Relaxed structures from a DFT study of the etch step (*Ge)(*Si)(*SiH)SiH + HCl(g) → (*Ge)(*SiH)SiHCl + *SiH (HCl breaking the Si-Si back bond; Ge in place of one of the site's Si neighbours) on Si(100)-(2×1), with one H on each dimer atom

They can include metastable forms and reference structures, such as a clean host or a free molecule. Learned potentials proposed many of the starting structures, and made any amorphous part.

A slab (ClGeH25Si55), relaxed in r2SCAN+rVV10 with the first 32 atoms held:
82
Lattice="10.8715 0 0 0 10.8715 0 0 0 25" pbc="T T F"
H 0.806 0.806 6.005
H 6.239 0.804 6
H 1.912 1.912 6.005
H 7.35 1.914 6
H 3.524 3.524 6.005
H 8.957 3.522 6
H 4.63 4.63 6.005
H 10.068 4.632 6
H 0.804 6.239 6
H 6.242 6.242 6.005
H 7.348 7.348 6.005
H 1.914 7.35 6
H 3.522 8.957 6
H 8.959 8.959 6.005
H 4.632 10.068 6
H 10.066 10.066 6.005
Si 0 0 6.928
Si 5.436 0 6.928
Si 2.718 2.718 6.928
Si 8.154 2.718 6.928
Si 0 5.436 6.928
Si 5.436 5.436 6.928
Si 2.718 8.154 6.928
Si 8.154 8.154 6.928
Si 4.077 1.359 8.287
Si 9.513 1.359 8.287
Si 1.359 4.077 8.287
Si 6.795 4.077 8.287
Si 4.077 6.795 8.287
Si 9.513 6.795 8.287
Si 1.359 9.513 8.287
Si 6.795 9.513 8.287
Si 8.132 0.023 9.644
Si 5.46 2.695 9.644
Si 10.851 2.739 9.644
Si 8.173 5.413 9.641
Si 2.695 5.459 9.644
Si 0.024 8.133 9.642
Si 5.41 8.177 9.644
Si 2.741 10.846 9.644
Si 1.359 1.353 10.92
Si 4.079 4.078 10.919
Si 6.791 6.794 10.916
Si 9.517 9.515 10.918
Si 6.794 1.357 11.084
Si 9.511 4.078 11.077
Si 1.363 6.802 11.082
Si 4.073 9.509 11.088
Si 2.728 2.708 12.226
Si 5.436 5.436 12.24
Si 8.148 8.16 12.223
Si 0.008 10.864 12.245
Si 8.16 2.715 12.48
Si 10.852 5.461 12.465
Si 2.717 8.152 12.5
Si 5.432 10.869 12.484
Si 9.585 1.275 13.725
Si 3.998 1.43 13.725
Ge 1.415 4.01 13.744
Si 6.731 4.151 13.721
Si 4.167 6.728 13.743
Si 9.429 6.883 13.714
Si 6.869 9.436 13.718
Si 1.282 9.581 13.752
Si 4.955 3.205 14.942
Si 3.272 4.916 14.947
Si 7.658 5.939 14.938
Si 5.967 7.647 14.95
Si 8.647 10.366 14.94
Si 2.213 0.506 14.959
Si 0.49 2.18 14.971
Si 10.345 8.663 14.952
H 5.327 2.829 16.337
H 8.045 5.563 16.33
H 5.619 8.024 16.348
H 10.679 8.272 16.35
H 8.265 10.746 16.332
H 2.606 0.163 16.355
H 0.112 2.556 16.365
H 2.905 5.251 16.367
H 2.838 6.936 16.948
Cl 2.717 8.187 17.24

A slab (ClGeH25Si55), relaxed in r2SCAN+rVV10 with the first 32 atoms held:
82
Lattice="10.8715 0 0 0 10.8715 0 0 0 25" pbc="T T F"
H 0.806 0.806 6.005
H 6.239 0.804 6
H 1.912 1.912 6.005
H 7.35 1.914 6
H 3.524 3.524 6.005
H 8.957 3.522 6
H 4.63 4.63 6.005
H 10.068 4.632 6
H 0.804 6.239 6
H 6.242 6.242 6.005
H 7.348 7.348 6.005
H 1.914 7.35 6
H 3.522 8.957 6
H 8.959 8.959 6.005
H 4.632 10.068 6
H 10.066 10.066 6.005
Si 0 0 6.928
Si 5.436 0 6.928
Si 2.718 2.718 6.928
Si 8.154 2.718 6.928
Si 0 5.436 6.928
Si 5.436 5.436 6.928
Si 2.718 8.154 6.928
Si 8.154 8.154 6.928
Si 4.077 1.359 8.287
Si 9.513 1.359 8.287
Si 1.359 4.077 8.287
Si 6.795 4.077 8.287
Si 4.077 6.795 8.287
Si 9.513 6.795 8.287
Si 1.359 9.513 8.287
Si 6.795 9.513 8.287
Si 8.131 0.024 9.644
Si 5.459 2.696 9.644
Si 10.85 2.739 9.643
Si 8.173 5.414 9.642
Si 2.696 5.459 9.644
Si 0.024 8.133 9.642
Si 5.411 8.176 9.644
Si 2.741 10.845 9.644
Si 1.36 1.355 10.918
Si 4.079 4.079 10.92
Si 6.789 6.792 10.918
Si 9.516 9.515 10.917
Si 6.794 1.358 11.084
Si 9.511 4.078 11.077
Si 1.363 6.802 11.082
Si 4.074 9.507 11.088
Si 2.728 2.708 12.224
Si 5.432 5.439 12.244
Si 8.147 8.16 12.225
Si 0.005 10.868 12.24
Si 8.157 2.719 12.48
Si 10.858 5.455 12.465
Si 2.722 8.146 12.5
Si 5.432 10.869 12.484
Si 9.586 1.281 13.723
Si 4 1.433 13.721
Ge 1.427 4.014 13.745
Si 6.724 4.15 13.723
Si 9.425 6.872 13.711
Si 6.865 9.433 13.72
Si 1.292 9.59 13.74
Si 4.159 6.717 13.754
Si 4.947 3.209 14.944
Si 7.652 5.939 14.942
Si 10.341 8.672 14.918
Si 8.643 10.374 14.937
Si 2.213 0.515 14.955
Si 0.49 2.187 14.966
Si 3.263 4.921 14.981
Si 5.957 7.647 14.954
H 2.601 0.162 16.349
H 5.334 2.816 16.331
H 8.045 5.564 16.332
H 10.672 8.282 16.333
H 8.276 10.74 16.337
H 0.111 2.559 16.361
H 2.888 5.255 16.382
H 5.617 8.03 16.354
H 1.483 8.24 16.945
Cl 2.723 8.156 17.29

A slab (ClGeH25Si55), relaxed in r2SCAN+rVV10 with the first 32 atoms held:
82
Lattice="10.8715 0 0 0 10.8715 0 0 0 25" pbc="T T F"
H 0.806 0.806 6.005
H 6.239 0.804 6
H 1.912 1.912 6.005
H 7.35 1.914 6
H 3.524 3.524 6.005
H 8.957 3.522 6
H 4.63 4.63 6.005
H 10.068 4.632 6
H 0.804 6.239 6
H 6.242 6.242 6.005
H 7.348 7.348 6.005
H 1.914 7.35 6
H 3.522 8.957 6
H 8.959 8.959 6.005
H 4.632 10.068 6
H 10.066 10.066 6.005
Si 0 0 6.928
Si 5.436 0 6.928
Si 2.718 2.718 6.928
Si 8.154 2.718 6.928
Si 0 5.436 6.928
Si 5.436 5.436 6.928
Si 2.718 8.154 6.928
Si 8.154 8.154 6.928
Si 4.077 1.359 8.287
Si 9.513 1.359 8.287
Si 1.359 4.077 8.287
Si 6.795 4.077 8.287
Si 4.077 6.795 8.287
Si 9.513 6.795 8.287
Si 1.359 9.513 8.287
Si 6.795 9.513 8.287
Si 8.132 0.023 9.644
Si 5.46 2.696 9.643
Si 10.85 2.739 9.644
Si 8.174 5.413 9.642
Si 2.695 5.46 9.644
Si 0.024 8.133 9.642
Si 5.41 8.177 9.644
Si 2.74 10.845 9.644
Si 1.359 1.354 10.919
Si 4.078 4.078 10.917
Si 6.791 6.793 10.917
Si 9.517 9.516 10.919
Si 6.795 1.359 11.083
Si 9.512 4.078 11.078
Si 1.361 6.802 11.083
Si 4.072 9.507 11.088
Si 2.726 2.709 12.223
Si 5.436 5.435 12.239
Si 8.149 8.158 12.225
Si 0.008 10.864 12.245
Si 5.43 0 12.48
Si 8.16 2.716 12.48
Si 10.855 5.458 12.468
Si 2.715 8.151 12.502
Si 9.587 1.278 13.725
Si 3.998 1.433 13.719
Ge 1.425 4.014 13.746
Si 6.726 4.146 13.72
Si 4.154 6.712 13.743
Si 9.432 6.884 13.718
Si 6.872 9.444 13.714
Si 1.285 9.585 13.753
Si 4.948 3.207 14.941
Si 7.66 5.932 14.937
Si 5.967 7.639 14.92
Si 8.652 10.367 14.941
Si 2.215 0.512 14.957
Si 0.491 2.185 14.968
Si 3.265 4.918 14.978
Si 10.35 8.664 14.954
H 5.336 2.815 16.328
H 8.033 5.568 16.336
H 5.627 8.024 16.332
H 8.264 10.746 16.332
H 2.613 0.171 16.35
H 0.112 2.559 16.362
H 2.899 5.26 16.381
H 10.682 8.276 16.354
H 3.922 8.072 16.954
Cl 2.686 8.148 17.313

A slab (ClGeH25Si55), relaxed in r2SCAN+rVV10 with the first 32 atoms held:
82
Lattice="10.8715 0 0 0 10.8715 0 0 0 25" pbc="T T F"
H 0.806 0.806 6.006
H 6.239 0.804 6
H 1.912 1.912 6.006
H 7.35 1.914 6
H 3.524 3.524 6.006
H 8.957 3.522 6
H 4.63 4.63 6.006
H 10.068 4.632 6
H 0.804 6.239 6
H 6.242 6.242 6.006
H 7.348 7.348 6.006
H 1.914 7.35 6
H 3.522 8.957 6
H 8.959 8.959 6.006
H 4.632 10.068 6
H 10.066 10.066 6.006
Si 0 0 6.928
Si 5.436 0 6.928
Si 2.718 2.718 6.928
Si 8.154 2.718 6.928
Si 0 5.436 6.928
Si 5.436 5.436 6.928
Si 2.718 8.154 6.928
Si 8.154 8.154 6.928
Si 4.077 1.359 8.287
Si 9.513 1.359 8.287
Si 1.359 4.077 8.287
Si 6.795 4.077 8.287
Si 4.077 6.795 8.287
Si 9.513 6.795 8.287
Si 1.359 9.513 8.287
Si 6.795 9.513 8.287
Si 2.728 0.005 9.633
Si 8.128 0.025 9.642
Si 5.452 2.696 9.645
Si 2.692 5.454 9.645
Si 0.024 8.12 9.64
Si 5.418 8.17 9.636
Si 10.853 2.743 9.656
Si 8.192 5.406 9.653
Si 1.364 1.377 10.948
Si 4.06 4.065 10.927
Si 6.796 6.779 10.916
Si 9.509 9.502 10.903
Si 4.082 9.547 11.027
Si 6.792 1.367 11.083
Si 9.538 4.08 11.119
Si 1.361 6.789 11.088
Si 5.42 5.424 12.226
Si 8.157 8.139 12.225
Si 10.855 10.864 12.218
Si 2.738 2.716 12.294
Si 2.714 8.221 12.402
Si 8.137 2.728 12.493
Si 0.027 5.448 12.548
Si 5.441 10.851 12.464
Si 4.182 6.846 13.603
Si 9.531 1.232 13.7
Si 4.008 1.37 13.737
Si 6.686 4.16 13.741
Si 9.417 6.864 13.743
Si 6.865 9.414 13.706
Si 1.261 9.57 13.698
Ge 1.429 3.951 13.888
H 3.263 5.966 14.363
Si 2.189 0.446 14.945
Si 5.923 7.662 14.943
Si 10.354 8.651 14.944
Si 8.633 10.333 14.935
Si 0.418 2.077 14.963
Si 5.063 3.033 15.027
Si 7.615 5.95 14.961
Si 3.047 4.089 15.716
H 2.569 0.044 16.331
H 5.669 2.462 16.268
H 5.515 8.07 16.317
H 10.748 8.286 16.336
H 8.253 10.731 16.323
H 0.031 2.418 16.363
H 7.988 5.575 16.356
H 2.523 3.044 16.648
Cl 3.158 5.727 16.988
